Relaxed structures: Rh(001) on LaGaO3(120) (orthorhombic perovskite structure)

The metal film is strained to fit the substrate, and the learned potential PET-MAD placed it. DFT then relaxed the substrate's upper half and the film's two nearest planes, with the rest of the film rigid.

The interface (12 Ga, 12 La, 36 O and 40 Rh atoms), relaxed in r2SCAN+rVV10:
100
Lattice="0 5.5075 0 -13.4281 0 0 0 0 27.5953" pbc="T T F"
O -12.5 0.548 5.5
O -5.732 4.667 5.713
La -1.047 5.444 6.385
La -7.69 0.042 6.486
Ga -11.152 5.505 6.522
Ga -4.421 0.019 6.577
O -3.196 1.364 6.61
O -7.574 2.325 6.558
O -0.87 3.146 6.55
O -9.814 4.277 6.776
O -10.318 1.453 7.332
O -3.433 4.195 7.437
Ga -2.248 2.703 7.809
Ga -8.956 2.759 7.796
La -12.398 2.671 7.899
La -5.59 2.873 7.903
O -5.589 0.497 8.012
O -12.283 5.054 8.016
O -1.051 1.226 8.467
O -7.623 4.105 8.588
O -8.114 1.268 8.983
O -1.228 4.042 9.093
O -3.394 2.343 9.405
O -10.064 3.145 9.445
La -10.095 0.018 9.54
Ga -6.723 0.019 9.611
La -3.258 5.47 9.649
Ga -0.018 5.489 9.59
O -12.252 1.498 10.022
O -5.337 4.251 10.165
O -5.877 1.533 10.555
O -12.376 4.236 10.657
Ga -4.474 2.74 11.043
La -7.911 2.765 10.984
O -1.176 0.345 11.089
Ga -11.17 2.797 11.064
La -1.066 2.763 11.112
O -7.726 5.175 11.273
O -9.978 1.351 11.594
O -3.139 3.967 11.734
O -3.635 1.218 12.009
O -10.043 4.114 12.046
La -12.314 0.055 12.747
Ga -8.932 0.081 12.807
La -5.678 0.079 12.78
O -12.171 2.49 12.848
Ga -2.179 5.482 12.784
O -5.589 3.178 12.893
O -7.854 1.698 13.195
O -0.856 4.148 13.162
O -1.25 1.533 13.408
La -3.386 2.697 14.03
La -10.027 2.809 14.079
O -7.909 4.479 14.073
O -10.289 0.421 14.151
Ga -0.079 2.823 14.261
O -3.301 5.093 14.276
Ga -6.855 2.857 14.352
O -5.417 1.144 14.899
O -12.319 4.58 14.939
Rh -10.845 5.246 16.144
Rh -8.205 5.112 16.312
Rh -2.82 5.199 16.317
Rh -5.53 2.518 16.407
Rh -0.19 5.128 16.395
Rh -5.514 5.193 16.374
Rh -10.897 2.384 16.614
Rh -8.198 2.396 16.557
Rh -2.79 2.41 16.625
Rh -0.143 2.384 16.602
Rh -9.529 0.911 18.224
Rh -1.477 0.935 18.277
Rh -12.227 0.986 18.323
Rh -6.865 1.004 18.289
Rh -4.167 1.012 18.292
Rh -9.529 3.802 18.289
Rh -6.834 3.827 18.254
Rh -4.192 3.834 18.26
Rh -1.486 3.832 18.303
Rh -12.194 3.854 18.27
Rh -10.883 2.413 20.143
Rh -8.197 2.413 20.143
Rh -5.511 2.413 20.143
Rh -2.826 2.413 20.143
Rh -0.14 2.413 20.143
Rh -10.883 5.167 20.143
Rh -8.197 5.167 20.143
Rh -5.511 5.167 20.143
Rh -2.826 5.167 20.143
Rh -0.14 5.167 20.143
Rh -12.225 1.036 22.038
Rh -9.54 1.036 22.038
Rh -6.854 1.036 22.038
Rh -4.168 1.036 22.038
Rh -1.483 1.036 22.038
Rh -12.225 3.79 22.038
Rh -9.54 3.79 22.038
Rh -6.854 3.79 22.038
Rh -4.168 3.79 22.038
Rh -1.483 3.79 22.038

The substrate's slab alone (12 Ga, 12 La and 36 O atoms), relaxed in r2SCAN+rVV10:
60
Lattice="0 5.5075 0 -13.4281 0 0 0 0 27.5953" pbc="T T F"
O -12.5 0.548 5.5
O -5.732 4.667 5.713
La -1.047 5.444 6.384
La -7.69 0.042 6.486
Ga -11.152 5.505 6.522
Ga -4.421 0.019 6.577
O -3.196 1.364 6.61
O -7.574 2.325 6.558
O -0.87 3.146 6.55
O -9.814 4.277 6.776
O -10.318 1.453 7.332
O -3.433 4.195 7.437
Ga -2.248 2.703 7.809
Ga -8.956 2.759 7.796
La -12.398 2.671 7.899
La -5.59 2.873 7.903
O -5.589 0.497 8.012
O -12.283 5.054 8.016
O -1.051 1.226 8.467
O -7.623 4.105 8.588
O -8.114 1.268 8.983
O -1.228 4.042 9.093
O -3.394 2.343 9.405
O -10.064 3.145 9.445
La -10.095 0.018 9.54
Ga -6.723 0.019 9.611
La -3.258 5.47 9.649
Ga -0.018 5.489 9.59
O -12.252 1.498 10.022
O -5.337 4.251 10.165
O -5.845 1.478 10.591
O -12.373 4.235 10.672
La -7.939 2.719 11.01
Ga -11.183 2.723 11.07
Ga -4.466 2.785 11.055
La -1.1 2.769 11.106
O -1.133 0.391 11.201
O -7.811 5.095 11.24
O -9.957 1.286 11.552
O -3.091 4.044 11.652
O -3.536 1.38 12.094
O -10.137 3.97 12.202
O -12.338 2.254 12.638
O -5.587 3.279 12.661
La -5.596 0.135 12.773
La -12.228 5.387 12.81
Ga -8.943 5.468 12.839
Ga -2.233 0.006 12.855
O -7.76 1.459 13.215
O -0.914 4.162 13.291
O -1.342 1.484 13.937
O -7.984 4.13 14.049
O -10.299 0.418 14.114
Ga -0.029 2.744 14.117
Ga -6.756 2.784 14.076
O -3.596 5.077 14.108
La -3.478 2.796 14.177
La -10.119 2.703 14.266
O -5.448 1.902 14.926
O -12.111 3.473 15.031

The substrate's slab alone (12 Ga, 12 La and 36 O atoms), relaxed in r2SCAN+rVV10:
60
Lattice="0 5.5075 0 -13.4281 0 0 0 0 27.5953" pbc="T T F"
O -12.5 0.548 5.5
O -5.732 4.667 5.713
La -1.047 5.444 6.384
La -7.69 0.042 6.486
Ga -11.152 5.505 6.522
Ga -4.421 0.019 6.577
O -3.196 1.364 6.61
O -7.574 2.325 6.558
O -0.87 3.146 6.55
O -9.814 4.277 6.776
O -10.318 1.453 7.332
O -3.433 4.195 7.437
Ga -2.248 2.703 7.809
Ga -8.956 2.759 7.796
La -12.398 2.671 7.899
La -5.59 2.873 7.903
O -5.589 0.497 8.012
O -12.283 5.054 8.016
O -1.051 1.226 8.467
O -7.623 4.105 8.588
O -8.114 1.268 8.983
O -1.228 4.042 9.093
O -3.394 2.343 9.405
O -10.064 3.145 9.445
La -10.095 0.018 9.54
Ga -6.723 0.019 9.611
La -3.258 5.47 9.649
Ga -0.018 5.489 9.59
O -12.252 1.498 10.022
O -5.337 4.251 10.165
O -5.85 1.474 10.592
O -12.371 4.236 10.662
La -7.942 2.717 11.014
Ga -11.18 2.726 11.066
Ga -4.469 2.783 11.055
La -1.099 2.771 11.114
O -1.127 0.389 11.202
O -7.811 5.094 11.242
O -9.967 1.281 11.554
O -3.084 4.038 11.657
O -3.544 1.373 12.084
O -10.136 3.965 12.197
O -12.336 2.276 12.643
O -5.593 3.27 12.656
La -5.599 0.132 12.769
La -12.226 5.406 12.781
Ga -8.945 5.458 12.843
Ga -2.235 0.007 12.856
O -7.768 1.454 13.217
O -0.891 4.182 13.308
O -1.361 1.499 13.905
O -7.989 4.127 14.05
O -10.316 0.395 14.108
Ga -0.036 2.743 14.129
Ga -6.765 2.779 14.077
O -3.608 5.076 14.101
La -3.49 2.796 14.175
La -10.136 2.695 14.271
O -5.458 1.9 14.931
O -12.117 3.356 15.124

The strained film alone (40 Rh atoms), relaxed in r2SCAN+rVV10:
40
Lattice="0 5.5075 0 -13.4281 0 0 0 0 27.5953" pbc="T T F"
Rh -10.908 0.347 17.255
Rh -8.223 0.347 17.255
Rh -5.537 0.347 17.255
Rh -2.852 0.347 17.255
Rh -0.166 0.347 17.255
Rh -10.908 3.1 17.255
Rh -8.223 3.1 17.255
Rh -5.537 3.1 17.255
Rh -2.852 3.1 17.255
Rh -0.166 3.1 17.255
Rh -12.256 1.725 19.044
Rh -9.57 1.725 19.044
Rh -6.885 1.725 19.044
Rh -4.199 1.725 19.044
Rh -1.513 1.725 19.044
Rh -12.256 4.479 19.044
Rh -9.57 4.479 19.044
Rh -6.885 4.479 19.044
Rh -4.199 4.479 19.044
Rh -1.513 4.479 19.044
Rh -10.914 0.348 20.911
Rh -8.228 0.348 20.911
Rh -5.543 0.348 20.911
Rh -2.857 0.348 20.911
Rh -0.171 0.348 20.911
Rh -10.914 3.102 20.911
Rh -8.228 3.102 20.911
Rh -5.543 3.102 20.911
Rh -2.857 3.102 20.911
Rh -0.171 3.102 20.911
Rh -12.257 1.725 22.805
Rh -9.571 1.725 22.805
Rh -6.885 1.725 22.805
Rh -4.2 1.725 22.805
Rh -1.514 1.725 22.805
Rh -12.257 4.479 22.805
Rh -9.571 4.479 22.805
Rh -6.885 4.479 22.805
Rh -4.2 4.479 22.805
Rh -1.514 4.479 22.805
